Relaxed structures from a DFT study of an adatom of Se on free-standing monolayer 1T-PtSe2

They can include metastable forms and reference structures, such as a clean host or a free molecule. Learned potentials proposed many of the starting structures, and made any amorphous part.

A slab (Pt25Se51, charge +1, net moment 1 μB), relaxed in rev-vdW-DF2:
76
Lattice="18.5935 0 0 -9.2967 16.1024 0 0 0 19" pbc="T T F"
Se 7.437 4.294 7.049
Se 1.869 1.068 7.077
Se 5.577 1.072 7.057
Se 9.299 1.071 7.063
Se 13.005 1.078 7.086
Se 16.742 1.066 7.107
Se -0.013 4.287 7.086
Se 3.711 4.292 7.058
Se 11.161 4.293 7.063
Se 14.882 4.29 7.092
Se -1.858 7.514 7.087
Se 1.852 7.519 7.074
Se 5.576 7.522 7.057
Se 9.297 7.516 7.056
Se 13.024 7.517 7.078
Se -3.712 10.731 7.09
Se 0 10.734 7.088
Se 3.717 10.749 7.085
Se 7.445 10.73 7.075
Se 11.169 10.737 7.083
Se -5.573 13.944 7.084
Se -1.857 13.947 7.078
Se 5.585 13.949 7.106
Se 9.316 13.943 7.096
Se 1.864 13.951 7.091
Pt 0.038 0.003 8.435
Pt 3.727 0 8.396
Pt 7.435 0.001 8.39
Pt 11.144 0.004 8.407
Pt 14.845 0.015 8.442
Pt 1.859 3.216 8.397
Pt 5.576 3.222 8.381
Pt 9.293 3.223 8.385
Pt 13.007 3.227 8.407
Pt 16.731 3.218 8.432
Pt -3.719 6.442 8.412
Pt -0.001 6.439 8.408
Pt 3.717 6.443 8.389
Pt 7.435 6.442 8.38
Pt 11.154 6.443 8.39
Pt -5.573 9.658 8.413
Pt -1.856 9.659 8.417
Pt 1.86 9.663 8.408
Pt 5.582 9.664 8.396
Pt 9.3 9.656 8.394
Pt 7.452 12.846 8.434
Pt -7.424 12.874 8.427
Pt -3.712 12.879 8.413
Pt -0.001 12.881 8.413
Pt 3.717 12.885 8.432
Se 3.726 2.15 9.722
Se 7.432 2.154 9.711
Se 11.139 2.157 9.729
Se -1.86 5.371 9.744
Se 1.867 5.361 9.72
Se 5.579 5.368 9.708
Se 9.288 5.37 9.71
Se 13.004 5.371 9.728
Se -3.718 8.585 9.742
Se 0.007 8.584 9.738
Se 3.728 8.586 9.719
Se 7.438 8.581 9.721
Se 11.149 8.584 9.723
Se -5.567 11.802 9.749
Se -1.857 11.809 9.743
Se 1.855 11.807 9.745
Se -3.717 15.036 9.725
Se -0.009 15.037 9.729
Se 7.422 15.041 9.698
Se 0.014 2.15 9.751
Se 14.853 2.158 9.756
Se 5.58 11.795 9.751
Se 9.309 11.789 9.756
Se -7.414 15.028 9.756
Se 3.696 15.041 9.757
Se 7.449 15.021 11.951

A slab (Pt25Se51), relaxed in rev-vdW-DF2:
76
Lattice="18.5935 0 0 -9.2967 16.1024 0 0 0 19" pbc="T T F"
Se 9.274 1.103 7.496
Se 12.989 1.093 7.466
Se 11.106 4.323 7.498
Se 14.845 4.306 7.465
Se -1.838 7.503 7.523
Se 12.979 7.519 7.496
Se 0.027 10.719 7.548
Se 1.88 13.943 7.523
Se 16.774 1.05 7.617
Se 0.047 4.259 7.642
Se 7.375 4.303 7.602
Se 1.879 7.496 7.601
Se 5.568 7.52 7.63
Se 9.258 7.564 7.602
Se -3.709 10.74 7.559
Se 3.744 10.727 7.601
Se -1.859 13.944 7.559
Se 5.632 13.932 7.642
Se 5.499 1.078 7.663
Se 3.673 4.242 7.708
Se 7.46 10.801 7.708
Se 11.112 10.801 7.662
Se -5.561 13.946 7.75
Se 1.796 0.951 8.003
Se 9.372 14.071 8.003
Pt 11.144 0.012 8.814
Pt 12.981 3.24 8.798
Pt 14.859 6.445 8.814
Pt 7.46 0.004 8.871
Pt 14.818 0.021 8.874
Pt 9.279 3.232 8.858
Pt 16.688 3.259 8.874
Pt -0.001 6.438 8.907
Pt 7.424 6.449 8.941
Pt 11.137 6.45 8.858
Pt -1.842 9.644 8.862
Pt 13.023 9.64 8.871
Pt 1.869 9.656 8.906
Pt 0.024 12.875 8.862
Pt 3.721 12.884 8.907
Pt 5.563 3.212 8.996
Pt 3.714 6.436 8.963
Pt 5.58 9.668 8.963
Pt 9.296 9.679 8.995
Pt -3.657 12.846 8.956
Pt 1.837 3.21 9.1
Pt 7.435 12.907 9.1
Pt -7.352 12.839 9.155
Pt -5.498 16.05 9.155
Pt 18.406 0.108 9.318
Se 11.15 2.154 10.141
Se 13.006 5.369 10.141
Se 7.475 2.131 10.232
Se 14.804 2.188 10.154
Se -1.913 5.399 10.183
Se 9.307 5.362 10.214
Se -3.71 8.559 10.165
Se -0.006 8.587 10.212
Se 11.189 8.563 10.231
Se -1.786 11.766 10.219
Se 1.857 11.814 10.212
Se 0.029 15.035 10.165
Se 3.664 15.06 10.183
Se 1.838 5.418 10.306
Se 5.583 5.373 10.295
Se 3.711 8.592 10.262
Se 7.435 8.581 10.295
Se -5.441 11.671 10.32
Se 5.524 11.802 10.306
Se -3.532 14.979 10.32
Se 3.747 2.148 10.421
Se -0.157 2.36 10.42
Se 9.31 11.784 10.421
Se 7.175 15.058 10.42
Se -6.634 14.565 10.824
Se -8.538 15.664 11.535

A slab (Pt25Se51, charge -1, net moment 1 μB), relaxed in rev-vdW-DF2:
76
Lattice="18.5935 0 0 -9.2967 16.1024 0 0 0 19" pbc="T T F"
Se 11.123 4.318 7.145
Se 3.839 4.363 7.102
Se 7.442 10.694 7.145
Se 5.564 1.071 7.194
Se 9.298 1.071 7.186
Se 13.026 1.071 7.223
Se 7.453 4.3 7.156
Se 14.862 4.288 7.213
Se -1.856 7.499 7.212
Se 1.85 7.503 7.194
Se 5.591 7.525 7.156
Se 9.306 7.519 7.162
Se 13.023 7.514 7.191
Se -3.72 10.734 7.194
Se -0.005 10.731 7.19
Se 3.718 10.737 7.186
Se 11.16 10.741 7.191
Se 9.285 13.947 7.212
Se -5.589 13.965 7.211
Se -1.865 13.954 7.19
Se 1.857 13.954 7.195
Se 5.581 13.966 7.223
Se 1.821 1.101 7.283
Se 16.723 1.067 7.276
Se 0.004 4.248 7.284
Pt 3.712 0.007 8.547
Pt 7.433 0.001 8.511
Pt 5.592 3.231 8.494
Pt 9.299 3.221 8.501
Pt 12.99 3.227 8.505
Pt 1.925 3.258 8.538
Pt 0.003 6.431 8.547
Pt 3.735 6.448 8.494
Pt 7.445 6.445 8.484
Pt 11.155 6.444 8.501
Pt 14.873 6.436 8.533
Pt -5.577 9.662 8.518
Pt -1.86 9.657 8.521
Pt 1.858 9.657 8.511
Pt 5.58 9.663 8.501
Pt 9.299 9.659 8.501
Pt -3.723 12.883 8.521
Pt -0.005 12.879 8.515
Pt 3.714 12.879 8.524
Pt 7.43 12.857 8.504
Pt 11.151 12.883 8.532
Pt 1.854 16.1 8.524
Pt 16.709 3.209 8.593
Pt 5.566 16.096 8.582
Pt 9.274 16.086 8.593
Se 7.438 2.149 9.833
Se 3.75 2.173 9.847
Se 11.146 2.15 9.839
Se 1.898 5.382 9.847
Se 5.594 5.377 9.815
Se 9.296 5.37 9.817
Se 12.997 5.365 9.839
Se -3.72 8.59 9.849
Se 0.002 8.595 9.849
Se 3.721 8.587 9.832
Se 7.439 8.586 9.817
Se 11.156 8.588 9.837
Se -5.577 11.807 9.849
Se -1.862 11.807 9.842
Se 1.852 11.801 9.84
Se 5.576 11.798 9.839
Se 9.285 11.794 9.838
Se -3.712 15.028 9.848
Se -0.01 15.026 9.84
Se 14.838 2.152 9.909
Se -1.867 5.375 9.88
Se -7.434 15.018 9.879
Se 3.692 15.014 9.87
Se 7.424 14.994 9.909
Se -0.176 2.045 10.059
Se 17.16 1.319 11.898

A slab (Pt25Se51, charge -2), relaxed in rev-vdW-DF2:
76
Lattice="18.5935 0 0 -9.2967 16.1024 0 0 0 19" pbc="T T F"
Se 7.438 10.469 7.037
Se 3.77 4.312 7.199
Se 7.438 4.274 7.226
Se 11.105 4.312 7.2
Se -1.859 7.514 7.247
Se 1.859 7.506 7.242
Se 5.566 7.486 7.204
Se 9.309 7.486 7.204
Se 13.016 7.506 7.242
Se -3.72 10.747 7.231
Se 0.001 10.747 7.231
Se 3.726 10.756 7.231
Se 11.149 10.756 7.231
Se -1.859 13.965 7.248
Se 1.841 1.092 7.313
Se 5.571 1.071 7.262
Se 9.304 1.071 7.262
Se 13.034 1.092 7.313
Se -0.008 4.273 7.316
Se 14.883 4.273 7.316
Se -5.589 13.975 7.266
Se 1.87 13.975 7.266
Se 5.624 14.012 7.35
Se 9.251 14.012 7.35
Se 16.734 1.086 7.395
Pt 7.437 6.435 8.531
Pt 5.581 9.646 8.522
Pt 9.294 9.646 8.522
Pt 7.438 12.83 8.541
Pt 3.712 0.006 8.606
Pt 7.437 0 8.582
Pt 11.162 0.006 8.606
Pt 1.878 3.243 8.591
Pt 5.58 3.22 8.571
Pt 9.295 3.22 8.571
Pt 12.997 3.242 8.591
Pt -3.719 6.45 8.588
Pt 0 6.45 8.588
Pt 3.718 6.436 8.56
Pt 11.157 6.436 8.561
Pt -5.584 9.669 8.551
Pt -1.859 9.67 8.559
Pt 1.865 9.669 8.551
Pt -3.723 12.888 8.571
Pt 0.004 12.887 8.571
Pt 3.734 12.891 8.589
Pt 11.141 12.891 8.589
Pt 0 0.027 8.702
Pt 14.875 0.027 8.702
Pt -1.859 3.237 8.684
Se 7.437 8.583 9.836
Se 7.437 2.145 9.91
Se 3.727 2.167 9.916
Se 11.148 2.167 9.916
Se -1.859 5.417 9.945
Se 1.861 5.383 9.917
Se 5.581 5.375 9.873
Se 9.294 5.375 9.873
Se 13.014 5.383 9.918
Se -3.722 8.609 9.886
Se 0.003 8.609 9.886
Se 3.717 8.598 9.884
Se 11.158 8.598 9.884
Se -5.578 11.802 9.889
Se -1.859 11.811 9.889
Se 1.86 11.802 9.889
Se 5.612 11.775 9.85
Se 9.263 11.775 9.85
Se -3.715 15.024 9.911
Se -0.004 15.024 9.911
Se 0.007 2.177 10.038
Se 14.868 2.176 10.039
Se -7.421 15.018 9.953
Se 3.702 15.018 9.953
Se 7.437 15.23 10.213
Se 16.735 0.827 11.963
